Relaxed structures from a DFT study of interstitial H in amorphous In-Ga-Zn oxide (In:Ga:Zn = 2:2:1)

They can include metastable forms and reference structures, such as a clean host or a free molecule. Learned potentials proposed many of the starting structures, and made any amorphous part.

A periodic cell (Ga28HIn28O98Zn14, charge +1), relaxed in r2SCAN:
169
Lattice="13.0712 0 0 0 13.0712 0 0 0 13.0712" pbc="T T T"
O 1.284 3.908 0.135
O 12.731 6.288 0.06
O 7.368 12.64 0.186
Ga 1.485 5.79 0.362
O 7.758 7.233 0.427
Ga 11.101 10.432 0.362
O 1.446 11.991 0.423
Ga 7.364 5.434 0.472
O 8.784 4.22 0.569
In 10.824 5.146 0.575
O 3.384 5.452 0.658
O 7.152 10.083 0.751
In 10.978 0.985 0.916
O 12.456 9.371 1.041
O 10.225 11.928 1.013
O 11.596 3.279 1.099
In 6.098 8.368 1.096
Ga 1.058 10.339 1.143
O 4.39 9.864 1.236
In 5.724 11.551 1.238
O 6.516 1.928 1.277
O 3.943 3.026 1.374
O 4.272 13.061 1.405
Ga 4.87 1.626 2.024
Zn 4.592 4.801 2.035
In 12.626 7.587 2.037
O 6.542 5.086 2.099
O 1.183 6.328 2.197
O 10.87 6.498 2.221
O 9.369 1.322 2.263
In 8.118 2.928 2.257
In 8.689 12.396 2.382
O 2.022 9.585 2.574
O 12.162 1.089 2.697
In 12.749 3.105 2.729
O 0.061 11.274 2.699
O 5.222 8.042 2.939
Ga 3.849 9.406 3.011
O 6.778 12.047 3.05
O 1.547 3.592 3.331
Ga 0.214 12.898 3.436
Ga 1.988 5.398 3.552
O 9.35 4.473 3.721
O 3.789 5.426 3.666
O 1.899 0.474 3.812
O 4.443 1.523 3.82
Ga 10.004 6.245 3.782
Ga 0.833 10.089 3.919
O 7.024 3.075 4.038
O 12.773 8.646 4.034
O 4.524 11.033 4.012
Zn 3.646 12.75 3.982
In 7.221 5.149 4.14
O 9.885 12.187 4.071
Zn 2.646 2.279 4.175
O 8.363 6.971 4.207
Zn 10.867 0.745 4.384
O 11.989 3.64 4.592
In 4.537 7.057 4.723
O 3.344 8.727 4.731
Ga 6.28 11.371 4.78
Zn 5.913 1.959 5.079
O 12.555 0.072 5.154
Ga 10.229 3.598 5.153
O 1.344 5.632 5.232
O 11.032 6.784 5.197
O 7.71 10.299 5.233
O 1.433 11.023 5.323
O 9.737 1.883 5.428
Ga 11.783 8.453 5.541
O 5.867 5.635 5.561
O 6.409 0.069 5.75
Zn 0.478 3.817 5.721
In 8.486 8.29 5.817
In 9.421 11.344 5.843
O 10.278 9.442 5.883
In 3.363 10.453 5.96
In 1.33 0.062 6.094
O 1.898 2.377 6.083
O 3.421 12.719 6.132
H 7.257 0.06 6.239
O 6.489 8.106 6.42
O 4.929 2.416 6.717
O 9.94 4.561 6.691
O 5.385 10.863 6.694
O 3.975 6.971 6.963
In 2.016 5.952 7.101
In 11.318 6.09 7.181
Ga 5.797 6.575 7.211
O 12.467 7.922 7.228
Ga 3.202 2.695 7.396
O 0.014 4.844 7.35
O 8.981 12.651 7.372
In 9.525 1.637 7.497
Ga 6.302 9.557 7.574
Zn 6.046 3.621 7.697
O 9.129 7.182 7.72
O 2.542 9.844 7.731
In 4.829 12.998 7.655
O 7.904 2.953 7.822
O 11.593 2.027 7.876
O 8.033 9.906 8.144
O 2.845 4.315 8.161
O 0.997 13.015 8.158
O 6.571 5.414 8.32
In 8.696 5.016 8.389
In 3.469 8.335 8.711
Ga 12.556 0.749 8.801
O 3.455 1.521 8.815
In 12.322 3.729 8.933
O 5.518 8.506 8.921
Ga 12.452 8.779 8.876
O 2.032 6.87 8.952
Ga 9.027 8.552 9.018
Zn 8.04 11.754 8.951
O 6.476 13.045 9.05
O 10.93 5.38 9.152
O 0.034 10.412 9.249
In 1.976 11.151 9.281
O 4.012 11.865 9.266
Zn 7.249 1.748 9.444
O 10.688 9.21 9.363
O 5.744 3.106 9.616
O 9.258 1.668 9.681
Zn 1.953 1.119 9.929
O 11.589 12.84 9.95
O 0.245 2.083 9.964
In 2.318 5.135 10.098
Zn 11.349 10.878 10.201
O 8.311 4.654 10.406
Zn 4.296 2.228 10.548
O 0.356 4.669 10.495
O 12.923 7.864 10.459
O 2.794 9.286 10.529
O 8.128 8.207 10.627
O 9.233 11.766 10.564
Ga 5.309 12.041 10.57
Ga 10.026 0.346 10.709
Zn 6.241 8.813 10.713
O 6.647 10.758 10.709
Ga 6.577 4.174 10.838
O 1.646 12.534 10.903
In 11.898 6.111 11.014
O 3.749 4.2 11.267
Ga 1.439 8.241 11.318
In 9.318 3.176 11.514
O 5.216 0.639 11.564
O 7.302 2.509 11.621
O 11.2 4.015 11.645
O 2.21 6.6 11.773
O 2.753 1.823 11.909
In 12.979 2.936 12.002
O 12.062 11.146 12.03
O 4.323 11.296 12.114
Ga 0.239 12.465 12.118
O 6.094 5.272 12.209
Zn 4.309 6.242 12.243
O 10.19 6.52 12.158
Ga 9.009 7.863 12.234
O 4.991 8.174 12.2
In 8.173 10.974 12.204
O 9.854 1.281 12.264
Ga 3.667 9.587 12.43
O 9.694 9.527 12.645
O 12.688 1.005 12.721
Ga 6.671 1.156 12.661
In 3.148 12.966 12.659
Ga 3.068 3.477 12.899
O 1.884 9.175 12.905

A periodic cell (Ga28HIn28O98Zn14, charge +1), relaxed in HSE06:
169
Lattice="13.0712 0 0 0 13.0712 0 0 0 13.0712" pbc="T T T"
O 1.278 3.898 0.089
O 12.719 6.279 0.057
O 7.371 12.63 0.171
Ga 1.468 5.774 0.351
O 7.744 7.24 0.419
Ga 11.102 10.438 0.369
O 1.45 11.99 0.417
Ga 7.354 5.443 0.48
O 8.77 4.232 0.604
In 10.816 5.143 0.582
O 3.358 5.445 0.642
O 7.142 10.077 0.737
In 10.984 0.99 0.927
O 11.579 3.29 1.133
In 6.092 8.377 1.086
O 12.457 9.377 1.053
Ga 1.064 10.341 1.146
O 10.257 11.932 1.059
O 4.4 9.901 1.234
In 5.754 11.56 1.248
O 6.51 1.919 1.272
O 3.942 3.028 1.345
O 4.301 13.063 1.364
Ga 4.856 1.629 2
Zn 4.564 4.808 2.022
In 12.617 7.588 2.028
O 6.505 5.138 2.092
In 8.115 2.903 2.241
O 1.158 6.324 2.189
O 10.88 6.493 2.228
O 9.364 1.312 2.251
In 8.734 12.387 2.418
O 2.033 9.59 2.572
O 12.157 1.083 2.716
O 0.085 11.277 2.707
In 12.706 3.096 2.763
O 5.202 8.051 2.908
Ga 3.861 9.433 3.003
O 6.824 12.018 3.039
O 1.511 3.586 3.316
Ga 0.217 12.896 3.449
Ga 1.949 5.388 3.545
O 3.746 5.434 3.645
O 9.356 4.491 3.748
O 1.898 0.464 3.827
O 4.431 1.532 3.793
Ga 10.022 6.252 3.794
Ga 0.846 10.084 3.919
O 7.032 3.098 4.005
O 12.774 8.656 4.04
O 4.545 11.05 4.017
Zn 3.653 12.764 4.024
In 7.236 5.17 4.091
O 9.885 12.197 4.12
Zn 2.619 2.276 4.167
O 8.387 6.986 4.208
Zn 10.884 0.741 4.442
O 11.975 3.626 4.62
In 4.503 7.055 4.672
O 3.369 8.748 4.723
Ga 6.296 11.379 4.769
Zn 5.894 1.99 5.049
O 12.576 0.059 5.169
Ga 10.216 3.612 5.18
O 1.354 5.615 5.242
O 11.052 6.778 5.207
O 7.708 10.307 5.254
O 1.457 11.018 5.319
O 9.748 1.896 5.459
O 5.874 5.693 5.475
Ga 11.781 8.451 5.543
O 6.393 0.074 5.717
Zn 0.472 3.815 5.739
In 8.489 8.287 5.82
O 10.27 9.436 5.871
In 9.416 11.328 5.867
In 3.372 10.445 5.965
In 1.337 0.046 6.108
O 1.897 2.369 6.081
O 3.424 12.716 6.149
H 7.237 0.083 6.197
O 6.518 8.115 6.447
O 4.924 2.509 6.668
O 9.937 4.586 6.708
O 5.382 10.861 6.716
O 3.982 6.959 6.937
In 2.044 5.925 7.097
Ga 5.801 6.564 7.146
In 11.319 6.099 7.196
O 12.442 7.934 7.238
Ga 3.214 2.693 7.378
O 0.007 4.853 7.356
O 9.018 12.645 7.383
In 9.527 1.627 7.516
Ga 6.303 9.555 7.593
Zn 6.067 3.615 7.708
O 9.142 7.194 7.732
O 2.566 9.85 7.738
In 4.822 12.933 7.67
O 7.922 2.942 7.832
O 11.577 2.038 7.909
O 2.813 4.291 8.169
O 8.027 9.911 8.166
O 0.985 13.027 8.16
O 6.596 5.42 8.252
In 8.698 5.023 8.388
In 3.467 8.323 8.699
Ga 12.551 0.759 8.813
O 3.476 1.51 8.786
In 12.328 3.738 8.925
O 2.059 6.848 8.935
O 5.495 8.525 8.932
Ga 12.443 8.775 8.887
Ga 9.03 8.56 9.026
Zn 8.052 11.76 8.953
O 6.471 13.031 9.023
O 10.939 5.378 9.16
O 0.048 10.397 9.256
In 1.985 11.116 9.312
O 3.998 11.863 9.287
Zn 7.244 1.735 9.435
O 10.689 9.222 9.373
O 5.763 3.108 9.629
O 9.245 1.65 9.698
Zn 1.958 1.09 9.886
O 11.575 12.844 9.942
O 0.253 2.089 9.963
In 2.295 5.129 10.097
Zn 11.372 10.886 10.204
O 8.318 4.634 10.394
Zn 4.3 2.216 10.528
O 0.338 4.668 10.489
O 12.925 7.845 10.454
O 2.781 9.268 10.517
O 8.138 8.214 10.637
O 9.219 11.771 10.584
Ga 5.302 12.028 10.581
Ga 10.023 0.337 10.723
Zn 6.239 8.803 10.714
O 6.633 10.751 10.727
Ga 6.597 4.154 10.862
O 1.631 12.529 10.898
In 11.89 6.104 11.023
O 3.731 4.204 11.251
Ga 1.437 8.233 11.317
O 5.244 0.629 11.542
In 9.326 3.16 11.496
O 7.318 2.511 11.648
O 11.191 4.011 11.671
O 2.193 6.593 11.766
O 2.785 1.804 11.893
In 12.965 2.929 11.988
O 12.056 11.164 12.043
O 4.288 11.294 12.091
Ga 0.241 12.475 12.127
O 6.099 5.271 12.204
Zn 4.297 6.228 12.234
O 10.192 6.525 12.172
Ga 9.011 7.869 12.246
O 4.977 8.173 12.215
In 8.157 10.963 12.199
O 9.886 1.29 12.267
Ga 3.665 9.589 12.44
O 12.689 1.013 12.731
Ga 6.673 1.144 12.659
O 9.686 9.537 12.667
In 3.147 12.958 12.652
Ga 3.059 3.468 12.874
O 1.883 9.184 12.895

A periodic cell (Ga28HIn28O98Zn14, charge -1), relaxed in r2SCAN:
169
Lattice="13.0712 0 0 0 13.0712 0 0 0 13.0712" pbc="T T T"
O 1.316 3.904 0.129
O 12.731 6.272 0.076
O 7.38 12.559 0.161
Ga 1.504 5.79 0.349
Ga 11.116 10.446 0.405
O 1.442 11.961 0.398
Ga 7.391 5.471 0.546
O 6.95 9.889 0.509
O 8.809 4.217 0.588
In 10.836 5.141 0.571
O 3.416 5.451 0.624
O 7.971 7.202 0.637
In 11.009 1.009 0.957
O 12.472 9.358 1.046
O 11.636 3.292 1.133
Ga 1.104 10.297 1.117
In 5.679 11.436 1.137
O 10.308 11.954 1.099
O 4.201 9.958 1.246
O 6.535 1.818 1.315
O 4.005 3.036 1.343
O 4.306 13.045 1.326
Ga 4.85 1.588 2.008
Zn 4.629 4.807 2.012
In 12.647 7.577 2.038
In 7.355 8.634 2.145
In 8.085 2.916 2.248
O 6.602 4.963 2.154
O 1.201 6.31 2.194
O 9.37 1.324 2.279
O 10.902 6.461 2.252
In 8.688 12.393 2.371
O 1.971 9.498 2.578
O 12.187 1.131 2.738
O 0.058 11.29 2.681
In 12.813 3.144 2.751
H 8.828 9.303 2.809
O 6.81 11.797 2.946
Ga 3.895 9.415 2.98
O 5.526 8.288 3.094
O 1.625 3.645 3.334
Ga 0.22 12.899 3.445
Ga 2.086 5.465 3.561
O 3.887 5.61 3.595
O 1.891 0.486 3.835
O 4.426 1.533 3.799
O 9.346 4.464 3.78
Ga 9.946 6.244 3.76
Ga 0.793 10.072 3.886
O 12.716 8.634 4.039
O 4.476 11.037 4.025
O 7.054 2.964 4.08
O 8.257 6.948 4.117
O 9.773 12.221 4.14
Zn 3.66 12.778 4.097
Zn 2.654 2.284 4.203
In 7.207 5.018 4.242
Zn 10.85 0.717 4.399
O 12.031 3.703 4.605
In 4.747 7.16 4.746
O 3.358 8.676 4.657
Ga 6.247 11.417 4.752
Zn 5.971 1.773 5.096
O 12.537 0.053 5.157
Ga 10.277 3.6 5.188
O 1.412 5.646 5.238
O 10.821 6.897 5.241
O 1.369 10.985 5.313
O 7.604 10.283 5.355
O 9.795 1.891 5.476
Ga 11.717 8.519 5.544
O 5.878 5.586 5.646
Zn 0.531 3.858 5.738
O 6.231 13.028 5.704
In 8.544 8.248 5.79
O 10.23 9.517 5.894
In 3.302 10.39 5.92
In 9.27 11.399 5.918
In 1.294 0.045 6.113
O 1.901 2.39 6.097
O 3.344 12.672 6.159
O 6.54 8.036 6.363
O 4.943 2.468 6.679
O 9.951 4.588 6.7
O 5.271 10.742 6.753
O 4.011 7.023 6.947
In 2.097 5.987 7.102
In 11.304 6.122 7.195
O 12.414 7.96 7.214
O 0.018 4.895 7.344
Ga 5.803 6.599 7.31
Ga 3.238 2.69 7.399
In 9.509 1.591 7.528
Ga 6.354 9.514 7.496
In 4.96 12.854 7.509
O 9.247 12.577 7.584
Zn 6.061 3.622 7.694
O 2.473 9.797 7.691
O 7.934 2.957 7.832
O 9.123 7.17 7.755
O 11.568 2.042 7.927
O 8.047 9.881 8.15
O 2.862 4.325 8.153
O 0.951 13.03 8.17
In 8.712 4.991 8.427
O 6.592 5.401 8.367
In 3.512 8.395 8.737
Ga 12.525 0.758 8.848
O 3.448 1.555 8.834
O 5.59 8.388 8.835
In 12.355 3.749 8.924
Ga 12.424 8.812 8.871
O 2.11 6.875 8.965
Zn 8.049 11.723 8.992
O 6.505 13.023 9.031
Ga 9.011 8.535 9.056
O 10.942 5.379 9.163
O 13.029 10.472 9.184
In 1.949 11.145 9.243
O 4 11.887 9.199
Zn 7.235 1.73 9.441
O 10.666 9.193 9.411
O 5.794 3.1 9.638
O 9.224 1.65 9.739
Zn 1.959 1.108 9.909
O 0.258 2.098 9.972
In 2.369 5.143 10.112
O 11.615 12.881 10.07
Zn 11.317 10.896 10.213
O 8.317 4.635 10.444
O 12.927 7.868 10.421
O 2.662 9.373 10.422
Zn 4.309 2.209 10.526
O 0.385 4.677 10.487
Ga 5.295 12.031 10.503
O 6.647 10.747 10.595
O 9.264 11.728 10.613
O 8.136 8.236 10.697
Zn 6.217 8.79 10.71
Ga 10.003 0.334 10.766
Ga 6.578 4.164 10.906
O 1.629 12.531 10.885
In 11.932 6.112 11.015
O 3.793 4.156 11.247
Ga 1.459 8.245 11.272
O 5.242 0.617 11.525
In 9.314 3.164 11.558
O 7.289 2.521 11.718
O 11.216 3.997 11.659
O 2.158 6.588 11.768
O 2.76 1.801 11.924
O 4.794 8.167 11.856
In 13.007 2.929 12.001
O 12.062 11.118 12.042
O 10.22 6.52 12.137
O 4.339 11.265 12.06
Ga 0.223 12.458 12.106
In 8.116 10.873 12.156
O 9.85 1.276 12.321
O 6.147 5.32 12.26
Zn 4.379 6.368 12.326
Ga 9.029 7.853 12.296
Ga 3.726 9.545 12.51
In 3.147 12.922 12.623
O 12.708 1.004 12.746
Ga 6.669 1.094 12.672
O 9.687 9.526 12.744
Ga 3.103 3.47 12.877
O 1.901 9.145 12.871

A periodic cell (Ga28HIn28O98Zn14, charge -1), relaxed in HSE06:
169
Lattice="13.0712 0 0 0 13.0712 0 0 0 13.0712" pbc="T T T"
O 1.304 3.9 0.093
O 12.715 6.263 0.074
O 7.377 12.564 0.143
Ga 1.484 5.782 0.339
Ga 11.115 10.444 0.402
O 1.444 11.965 0.397
O 6.934 9.91 0.494
O 8.794 4.225 0.621
In 10.826 5.139 0.578
O 3.388 5.454 0.61
Ga 7.38 5.476 0.554
O 7.953 7.209 0.616
In 11.01 1.003 0.964
O 12.474 9.361 1.053
Ga 1.109 10.303 1.123
In 5.707 11.472 1.149
O 10.324 11.947 1.124
O 11.617 3.299 1.159
O 6.523 1.836 1.301
O 3.995 3.049 1.325
O 4.218 10.016 1.257
O 4.331 13.066 1.291
Ga 4.839 1.607 1.99
Zn 4.6 4.824 2.001
In 12.627 7.578 2.035
In 7.316 8.639 2.097
In 8.087 2.888 2.235
O 6.569 5.019 2.155
O 1.171 6.313 2.185
O 9.362 1.306 2.262
O 10.898 6.46 2.255
In 8.734 12.375 2.414
O 1.992 9.511 2.574
O 12.185 1.115 2.745
O 0.085 11.289 2.686
In 12.77 3.127 2.777
H 8.765 9.277 2.818
O 6.846 11.811 2.943
Ga 3.909 9.452 2.98
O 5.506 8.285 3.062
O 1.583 3.636 3.32
Ga 0.235 12.895 3.45
Ga 2.034 5.451 3.552
O 3.827 5.614 3.574
O 1.901 0.476 3.845
O 4.418 1.552 3.778
O 9.363 4.464 3.8
Ga 9.984 6.232 3.79
Ga 0.814 10.068 3.886
O 12.723 8.647 4.038
O 4.505 11.054 4.031
O 7.067 2.982 4.054
Zn 3.683 12.798 4.135
Zn 2.629 2.284 4.195
In 7.234 5.033 4.199
O 8.312 6.935 4.177
O 9.803 12.22 4.173
Zn 10.88 0.712 4.452
O 12.018 3.662 4.63
In 4.698 7.152 4.686
O 3.375 8.706 4.654
Ga 6.272 11.43 4.748
Zn 5.952 1.803 5.084
O 12.569 0.041 5.164
Ga 10.266 3.599 5.215
O 1.41 5.626 5.245
O 10.931 6.837 5.235
O 7.628 10.303 5.342
O 1.4 10.984 5.304
O 9.803 1.888 5.504
O 5.875 5.635 5.545
Ga 11.732 8.491 5.545
O 6.201 13.042 5.687
Zn 0.519 3.847 5.754
In 8.518 8.265 5.803
O 10.229 9.479 5.871
In 3.322 10.395 5.923
In 9.302 11.37 5.928
In 1.308 0.026 6.125
O 1.903 2.384 6.096
O 3.352 12.671 6.176
O 6.544 8.051 6.397
O 4.932 2.53 6.654
O 9.951 4.596 6.718
O 5.289 10.733 6.76
O 4.011 7.002 6.923
In 2.113 5.96 7.093
In 11.312 6.119 7.212
Ga 5.8 6.562 7.222
O 12.404 7.961 7.23
Ga 3.237 2.691 7.393
O 0.01 4.884 7.354
In 9.511 1.572 7.545
Ga 6.332 9.498 7.549
In 4.979 12.804 7.504
O 9.262 12.563 7.57
Zn 6.079 3.597 7.715
O 2.501 9.814 7.689
O 7.951 2.937 7.844
O 9.137 7.174 7.759
O 11.552 2.046 7.957
O 2.841 4.315 8.158
O 8.037 9.873 8.16
O 0.943 13.038 8.168
O 6.615 5.399 8.289
In 8.713 4.992 8.42
In 3.491 8.379 8.72
O 3.44 1.575 8.835
Ga 12.526 0.765 8.855
In 12.35 3.752 8.926
O 2.113 6.856 8.94
O 5.546 8.418 8.873
Ga 12.423 8.807 8.883
Zn 8.061 11.719 8.99
O 6.511 13.013 9.005
Ga 9.017 8.535 9.057
O 10.949 5.377 9.173
O 13.045 10.46 9.184
O 3.997 11.902 9.198
In 1.959 11.13 9.256
Zn 7.233 1.717 9.442
O 10.668 9.2 9.411
O 5.811 3.108 9.659
O 9.218 1.632 9.753
Zn 1.955 1.101 9.903
O 0.251 2.104 9.981
In 2.339 5.144 10.108
O 11.605 12.881 10.057
Zn 11.338 10.9 10.209
O 8.328 4.62 10.429
O 12.927 7.862 10.429
O 2.645 9.355 10.396
Zn 4.306 2.217 10.516
O 0.365 4.677 10.486
Ga 5.29 12.031 10.504
O 6.64 10.753 10.606
O 9.257 11.731 10.623
O 8.14 8.237 10.696
Zn 6.206 8.794 10.726
Ga 10.006 0.325 10.775
Ga 6.604 4.151 10.928
O 1.617 12.526 10.882
In 11.928 6.112 11.025
O 3.76 4.164 11.235
Ga 1.46 8.252 11.279
O 5.269 0.621 11.499
In 9.325 3.15 11.541
O 7.312 2.525 11.738
O 11.206 3.994 11.682
O 2.138 6.59 11.761
O 2.783 1.784 11.923
O 4.788 8.176 11.893
In 12.987 2.924 11.998
O 4.313 11.275 12.039
O 10.222 6.523 12.148
O 12.056 11.134 12.051
Ga 0.226 12.463 12.114
In 8.105 10.88 12.151
O 9.88 1.281 12.318
O 6.149 5.314 12.258
Zn 4.365 6.363 12.317
Ga 9.031 7.857 12.292
Ga 3.74 9.561 12.541
In 3.143 12.916 12.622
Ga 6.666 1.094 12.667
O 12.704 1.008 12.751
O 9.673 9.534 12.756
Ga 3.088 3.468 12.861
O 1.912 9.17 12.865

A periodic cell (Ga28In28O98Zn14), relaxed in r2SCAN:
168
Lattice="13.0712 0 0 0 13.0712 0 0 0 13.0712" pbc="T T T"
O 1.242 3.87 0.139
O 12.699 6.246 0.064
O 7.223 12.549 0.167
Ga 1.463 5.76 0.329
Ga 11.135 10.387 0.305
O 1.413 11.988 0.362
Ga 7.327 5.463 0.514
O 7.878 7.245 0.54
O 8.71 4.193 0.627
In 10.804 5.084 0.564
O 3.359 5.426 0.602
In 10.964 0.945 0.915
O 10.213 11.861 0.938
O 12.489 9.334 0.993
Ga 1.093 10.329 1.093
O 6.446 1.921 1.184
O 11.397 3.238 1.258
O 4.481 9.899 1.263
O 4.275 13.056 1.35
O 3.914 3.034 1.383
O 7.58 10.253 1.401
In 5.749 11.535 1.449
Ga 4.83 1.61 2.014
Zn 4.543 4.819 2.006
In 12.627 7.556 1.994
O 6.45 5.273 2.13
In 8.117 2.721 2.154
O 1.194 6.32 2.168
O 10.869 6.477 2.198
In 7.209 8.374 2.202
O 9.362 1.138 2.297
In 8.693 12.137 2.414
O 2.057 9.587 2.532
O 12.184 1.068 2.662
In 12.753 3.092 2.715
O 0.052 11.239 2.66
Ga 3.92 9.435 2.998
O 5.426 8.205 3.162
O 6.755 12.292 3.169
O 1.537 3.618 3.333
Ga 0.19 12.853 3.433
Ga 2.004 5.427 3.545
O 3.807 5.512 3.646
Ga 9.898 6.382 3.7
O 1.866 0.456 3.815
O 4.397 1.528 3.801
O 8.331 7.407 3.802
O 6.979 2.923 3.89
O 9.222 4.656 3.88
Ga 0.836 10.036 3.864
O 12.742 8.601 4.018
O 4.529 11.057 3.997
In 7.113 4.959 4.099
O 9.941 12.108 4.066
Zn 3.638 12.769 4.061
Zn 2.618 2.272 4.167
Zn 10.803 0.753 4.299
O 11.958 3.728 4.551
O 3.299 8.71 4.668
In 4.583 7.098 4.765
Ga 6.26 11.54 4.885
O 12.503 0.086 5.127
Zn 5.938 1.788 5.077
Ga 10.223 3.658 5.166
O 1.349 5.66 5.216
O 10.699 6.975 5.244
O 7.705 10.379 5.209
O 1.355 10.981 5.292
O 9.735 1.928 5.391
Ga 11.744 8.53 5.538
O 5.992 5.706 5.552
Zn 0.464 3.844 5.688
In 8.572 8.355 5.759
O 6.225 0.062 5.886
O 10.293 9.567 5.934
In 3.307 10.428 5.911
In 9.378 11.452 5.891
In 1.277 0.043 6.069
O 1.857 2.384 6.058
O 3.342 12.663 6.15
O 6.608 8.106 6.396
O 4.896 2.706 6.526
O 9.962 4.548 6.747
O 5.333 10.769 6.688
O 4.038 6.947 6.934
In 2.038 5.935 7.085
In 11.245 6.15 7.198
O 12.423 7.935 7.203
Ga 3.229 2.702 7.317
O 13.036 4.904 7.293
Ga 5.873 6.624 7.25
In 9.498 1.633 7.473
Ga 6.337 9.541 7.549
O 9.292 12.611 7.559
In 4.918 12.853 7.594
Zn 6.045 3.636 7.691
O 9.144 7.18 7.722
O 2.51 9.786 7.67
O 7.9 2.941 7.847
O 11.561 2.031 7.86
O 0.947 13.013 8.128
O 2.765 4.268 8.157
O 8.031 9.923 8.185
O 6.603 5.418 8.335
In 8.702 4.987 8.438
O 3.53 1.484 8.702
In 3.491 8.338 8.7
Ga 12.504 0.741 8.781
O 5.561 8.422 8.85
In 12.345 3.737 8.857
O 2.077 6.842 8.925
Ga 12.432 8.778 8.875
Ga 9.014 8.536 9.024
Zn 8.125 11.761 8.98
O 13.043 10.443 9.149
O 6.534 12.948 9.133
O 10.928 5.363 9.173
O 4.049 11.79 9.223
In 1.971 11.071 9.263
O 10.669 9.181 9.395
Zn 7.23 1.704 9.461
O 5.738 3.09 9.606
Zn 1.976 1.008 9.707
O 9.266 1.66 9.704
O 0.303 2.078 9.861
O 11.624 12.875 10.038
In 2.343 5.128 10.097
Zn 11.324 10.892 10.159
O 8.294 4.62 10.45
O 12.92 7.85 10.444
O 2.66 9.305 10.392
Zn 4.234 2.207 10.494
O 0.362 4.642 10.458
O 8.118 8.113 10.616
O 9.262 11.729 10.637
Ga 5.317 11.953 10.576
Ga 10.013 0.332 10.74
Zn 6.228 8.735 10.709
O 1.636 12.527 10.828
Ga 6.552 4.126 10.878
O 6.658 10.66 10.888
In 11.922 6.075 11.016
O 3.743 4.13 11.244
Ga 1.459 8.245 11.299
O 5.139 0.607 11.501
In 9.317 3.129 11.504
O 7.279 2.442 11.604
O 11.228 3.935 11.697
O 2.138 6.571 11.755
O 2.688 1.807 11.912
In 0.001 2.867 11.874
O 4.845 8.147 11.938
O 12.1 11.077 11.977
O 4.247 11.25 12.043
Ga 0.221 12.461 12.038
O 10.182 6.443 12.131
O 6.101 5.274 12.229
Ga 9.02 7.798 12.203
O 9.77 1.237 12.312
Zn 4.339 6.341 12.311
In 8.206 10.948 12.321
Ga 6.577 1.083 12.608
Ga 3.785 9.545 12.566
In 3.143 12.936 12.61
O 12.638 0.99 12.663
O 9.683 9.46 12.656
Ga 3.049 3.446 12.885
O 1.957 9.154 12.892
